Relaxed crystal structures

CoS (P63/mmc), relaxed in r2SCAN+rVV10:
{"group": "P6_3/mmc", "cell": {"a": 3.401, "c": 5.152}, "sites": [["Co", "2a", 0, 0, 0], ["S", "2c", "1/3", "2/3", 0.25]]}

FeS (P63/mmc), relaxed in r2SCAN+rVV10:
{"group": "P6_3/mmc", "cell": {"a": 3.437, "c": 5.787}, "sites": [["Fe", "2a", 0, 0, 0], ["S", "2c", "1/3", "2/3", 0.25]]}

NiO (P63/mmc), relaxed in r2SCAN+rVV10:
{"group": "P6_3/mmc", "cell": {"a": 2.883, "c": 5.005}, "sites": [["Ni", "2a", 0, 0, 0], ["O", "2c", "1/3", "2/3", 0.25]]}

MnO (P63/mmc), relaxed in r2SCAN+rVV10:
{"group": "P6_3/mmc", "cell": {"a": 3.05, "c": 5.292}, "sites": [["Mn", "2a", 0, 0, 0], ["O", "2c", "1/3", "2/3", 0.25]]}

FeO (P63/mmc), relaxed in r2SCAN+rVV10:
{"group": "P6_3/mmc", "cell": {"a": 2.8, "c": 5.422}, "sites": [["O", "2a", 0, 0, 0], ["Fe", "2c", "1/3", "2/3", 0.25]]}

FeS (P63/mmc), relaxed in r2SCAN+rVV10:
{"group": "P6_3/mmc", "cell": {"a": 3.242, "c": 6.352}, "sites": [["S", "2a", 0, 0, 0], ["Fe", "2c", "1/3", "2/3", 0.25]]}

MnN (P63/mmc), relaxed in r2SCAN+rVV10:
{"group": "P6_3/mmc", "cell": {"a": 2.865, "c": 5.159}, "sites": [["N", "2a", 0, 0, 0], ["Mn", "2c", "1/3", "2/3", 0.25]]}
